Relaxed structures: P-3m1 MgI2(0001) on P42/mnm GeO2(100)

7 cells of MgI2(0001) on 8 of GeO2(100), with [1-100] along [01-2]; the film is strained by +0.7% and −4.0% in the plane and +1.1% along its normal. The learned potential PET-MAD placed the film on the substrate, for up to three pairs of terminations. DFT then relaxed up to 6 Å on each side of the interface, with the rest of the substrate held and the rest of the film rigid, and the same atoms of each slab alone.

The interface (64 Ge, 42 I, 21 Mg and 128 O atoms), relaxed in r2SCAN+rVV10:
255
Lattice="5.7505 4.3996 0 -5.7505 13.1987 0 0 0 51.2" pbc="T T F"
O -0.001 1.603 6.75
O -0.001 6.002 6.75
O 2.874 6.002 6.75
O -2.876 10.402 6.75
O -0.001 10.402 6.75
O 2.874 10.402 6.75
O -2.876 14.801 6.75
O -0.001 14.801 6.75
Ge 1.437 2.125 7.722
Ge -1.438 6.524 7.722
Ge 1.437 6.524 7.722
Ge 4.312 6.524 7.722
Ge -4.314 10.924 7.722
Ge -1.438 10.924 7.722
Ge 1.437 10.924 7.722
Ge -1.438 15.323 7.722
O 0 3.203 8.492
O 2.876 3.203 8.492
O -2.875 7.603 8.492
O 0 7.603 8.492
O 2.876 7.603 8.492
O -2.875 12.002 8.492
O 0 12.002 8.492
O 0 16.402 8.492
O -1.438 5.323 9.107
O 1.437 5.323 9.107
O 4.313 5.323 9.107
O -1.438 9.722 9.107
O 1.437 9.722 9.107
O -4.313 14.122 9.107
O -1.438 14.122 9.107
O 1.438 14.122 9.107
Ge 0 0.002 9.921
Ge 0 4.402 9.921
Ge 2.875 4.402 9.921
Ge -2.875 8.801 9.921
Ge 0 8.802 9.921
Ge 2.875 8.802 9.921
Ge -2.875 13.201 9.921
Ge 0 13.201 9.921
O -1.437 3.545 10.765
O 1.438 3.545 10.765
O 4.313 3.545 10.765
O -1.437 7.944 10.765
O 1.438 7.944 10.765
O -4.312 12.344 10.765
O -1.437 12.344 10.765
O 1.438 12.344 10.765
O 0 1.345 11.272
O 0 5.744 11.272
O 2.875 5.744 11.272
O -2.875 10.144 11.272
O 0 10.144 11.272
O 2.875 10.144 11.272
O -2.875 14.543 11.272
O 0 14.543 11.272
Ge 1.438 2.2 12.123
Ge -1.438 6.599 12.123
Ge 1.438 6.599 12.123
Ge 4.313 6.599 12.123
Ge -4.313 10.999 12.123
Ge -1.438 10.999 12.123
Ge 1.438 10.999 12.123
Ge -1.438 15.398 12.123
O 0 3.055 12.979
O 2.875 3.055 12.979
O -2.875 7.455 12.979
O 0 7.455 12.979
O 2.875 7.455 12.979
O -2.875 11.855 12.979
O 0 11.855 12.979
O 0 16.254 12.979
O -1.438 5.255 13.467
O 1.438 5.255 13.467
O 4.313 5.255 13.467
O -1.438 9.655 13.467
O 1.438 9.655 13.467
O -4.313 14.054 13.467
O -1.438 14.054 13.467
O 1.438 14.054 13.467
Ge 0 0 14.323
Ge 0 4.4 14.323
Ge 2.875 4.4 14.323
Ge -2.875 8.799 14.323
Ge 0 8.799 14.323
Ge 2.875 8.799 14.323
Ge -2.875 13.199 14.323
Ge 0 13.199 14.323
O -1.438 3.544 15.179
O 1.438 3.544 15.179
O 4.313 3.544 15.179
O -1.438 7.943 15.179
O 1.438 7.943 15.179
O -4.313 12.343 15.179
O -1.438 12.343 15.179
O 1.438 12.343 15.179
O 0 1.344 15.667
O 0 5.744 15.667
O 2.875 5.744 15.667
O -2.875 10.143 15.667
O 0 10.143 15.667
O 2.875 10.143 15.667
O -2.875 14.543 15.667
O 0 14.543 15.667
Ge 1.438 2.2 16.523
Ge -1.438 6.599 16.523
Ge 1.438 6.599 16.523
Ge 4.313 6.599 16.523
Ge -4.313 10.999 16.523
Ge -1.438 10.999 16.523
Ge 1.438 10.999 16.523
Ge -1.438 15.398 16.523
O 0 3.055 17.378
O 2.875 3.055 17.378
O -2.875 7.455 17.378
O 0 7.455 17.378
O 2.875 7.455 17.378
O -2.875 11.855 17.378
O 0 11.855 17.378
O 0 16.254 17.378
O -1.438 5.255 17.867
O 1.438 5.255 17.867
O 4.313 5.255 17.867
O -1.438 9.655 17.867
O 1.438 9.655 17.867
O -4.313 14.054 17.867
O -1.438 14.054 17.867
O 1.438 14.054 17.867
Ge 0 0 18.723
Ge 0 4.4 18.723
Ge 2.875 4.4 18.723
Ge -2.875 8.799 18.723
Ge 0 8.799 18.723
Ge 2.875 8.799 18.723
Ge -2.875 13.199 18.723
Ge 0 13.199 18.723
O -1.437 3.543 19.574
O 1.439 3.543 19.57
O 4.312 3.538 19.567
O -1.437 7.941 19.568
O 1.439 7.941 19.57
O -4.313 12.338 19.569
O -1.438 12.339 19.568
O 1.437 12.34 19.569
O -0.005 1.343 20.079
O 0 5.739 20.075
O 2.873 5.742 20.075
O -2.869 10.137 20.077
O 0.004 10.136 20.082
O 2.873 10.139 20.076
O -2.877 14.541 20.078
O 0.001 14.54 20.072
Ge 1.435 2.204 20.924
Ge -1.437 6.599 20.919
Ge 1.436 6.599 20.923
Ge 4.308 6.602 20.926
Ge -4.311 10.993 20.921
Ge -1.433 10.997 20.925
Ge 1.44 11 20.923
Ge -1.437 15.395 20.921
O -0.004 3.123 21.74
O 2.876 3.121 21.736
O -2.875 7.519 21.733
O 0.001 7.52 21.733
O 2.871 7.524 21.739
O -2.873 11.914 21.731
O 0.003 11.917 21.74
O 0.001 16.314 21.727
O -1.442 5.402 22.341
O 4.312 5.4 22.348
O 1.438 9.802 22.346
O -4.309 14.205 22.35
O -1.433 14.196 22.349
O 1.433 5.4 22.35
O -1.436 9.801 22.359
O 1.441 14.197 22.35
Ge -0.006 4.327 23.124
Ge 2.872 4.322 23.121
Ge -2.871 8.711 23.123
Ge 0.001 8.713 23.122
Ge 2.871 8.728 23.123
Ge -2.872 13.114 23.112
Ge 0.006 13.116 23.126
Ge 0.003 17.519 23.104
O -1.444 3.796 24.088
O 1.434 3.793 24.088
O 4.32 3.794 24.075
O -1.433 8.157 24.073
O 1.436 8.187 24.09
O -4.313 12.562 24.055
O -1.439 12.579 24.081
O 1.445 12.576 24.09
I 0.79 6.473 27.11
I -1.687 9.695 27.144
I 2.441 10.283 27.079
I -0.843 2.674 27.196
I -0.048 13.452 27.219
I 3.231 3.319 27.264
I -4.154 12.79 27.301
Mg -1.121 5.034 28.805
Mg 0.528 8.816 28.777
Mg 2.17 12.593 28.826
Mg 2.974 5.657 28.883
Mg -1.947 11.961 28.924
Mg 1.322 1.893 28.97
Mg -0.319 15.725 28.968
I -1.38 7.356 30.488
I 2.7 8.003 30.509
I 0.282 11.106 30.526
I 1.039 4.242 30.585
I 5.147 4.846 30.642
I -3.842 10.467 30.599
I -2.216 14.255 30.649
I -0.818 2.788 34.188
I 3.289 3.417 34.188
I 0.825 6.559 34.188
I -1.64 9.702 34.188
I 2.468 10.33 34.188
I -4.104 12.844 34.188
I 0.003 13.473 34.188
Mg 1.374 1.955 35.878
Mg -1.091 5.098 35.878
Mg 3.017 5.726 35.878
Mg -3.555 8.24 35.878
Mg 0.553 8.869 35.878
Mg -1.912 12.011 35.878
Mg -0.269 15.783 35.878
I 1.101 4.263 37.566
I 5.209 4.892 37.566
I -1.363 7.406 37.566
I 2.744 8.034 37.566
I -3.828 10.548 37.566
I 0.28 11.177 37.566
I -2.185 14.32 37.566
I -0.801 2.813 41.091
I 3.307 3.442 41.091
I 0.842 6.584 41.091
I -1.622 9.727 41.091
I 2.485 10.355 41.091
I -4.087 12.869 41.091
I 0.021 13.498 41.091
Mg 1.391 1.981 42.774
Mg -1.074 5.123 42.774
Mg 3.034 5.752 42.774
Mg -3.538 8.266 42.774
Mg 0.569 8.895 42.774
Mg -1.895 12.037 42.774
Mg -0.252 15.808 42.774
I 1.121 4.292 44.451
I 5.229 4.92 44.451
I -1.344 7.434 44.451
I 2.764 8.063 44.451
I -3.808 10.577 44.451
I 0.299 11.205 44.451
I -2.165 14.348 44.451

The strained slab of P-3m1 MgI2(0001) alone (42 I and 21 Mg atoms), relaxed in r2SCAN+rVV10:
63
Lattice="5.7505 4.3996 0 -5.7505 13.1987 0 0 0 30.24" pbc="T T F"
I -0.849 2.724 6.547
I 3.258 3.352 6.545
I 0.792 6.495 6.546
I -1.672 9.636 6.547
I 2.436 10.267 6.545
I -4.137 12.779 6.546
I -0.03 13.407 6.546
Mg 1.344 1.891 8.229
Mg -1.122 5.034 8.228
Mg 2.986 5.662 8.228
Mg 0.523 8.806 8.228
Mg -1.944 11.947 8.228
Mg 2.164 12.576 8.228
Mg -0.3 15.718 8.229
I 1.07 4.203 9.911
I 5.18 4.83 9.911
I -1.392 7.346 9.909
I 2.715 7.973 9.912
I -3.858 10.486 9.912
I 0.249 11.116 9.911
I -2.213 14.256 9.912
I -0.818 2.77 13.432
I 3.29 3.399 13.432
I 0.825 6.541 13.432
I -1.639 9.684 13.432
I 2.468 10.312 13.432
I -4.104 12.826 13.432
I 0.004 13.455 13.432
Mg 1.375 1.938 15.123
Mg -1.09 5.08 15.123
Mg 3.018 5.709 15.123
Mg -3.554 8.223 15.123
Mg 0.553 8.851 15.123
Mg -1.912 11.994 15.123
Mg -0.268 15.765 15.123
I 1.102 4.246 16.81
I 5.209 4.874 16.81
I -1.363 7.388 16.81
I 2.745 8.017 16.81
I -3.827 10.531 16.81
I 0.28 11.159 16.81
I -2.184 14.302 16.81
I -0.8 2.796 20.335
I 3.307 3.424 20.335
I 0.843 6.567 20.335
I -1.622 9.709 20.335
I 2.486 10.338 20.335
I -4.087 12.852 20.335
I 0.021 13.48 20.335
Mg 1.391 1.963 22.019
Mg -1.073 5.106 22.019
Mg 3.034 5.734 22.019
Mg -3.538 8.248 22.019
Mg 0.57 8.877 22.019
Mg -1.895 12.019 22.019
Mg -0.252 15.79 22.019
I 1.121 4.274 23.695
I 5.229 4.903 23.695
I -1.343 7.417 23.695
I 2.764 8.045 23.695
I -3.808 10.559 23.695
I 0.3 11.188 23.695
I -2.165 14.33 23.695
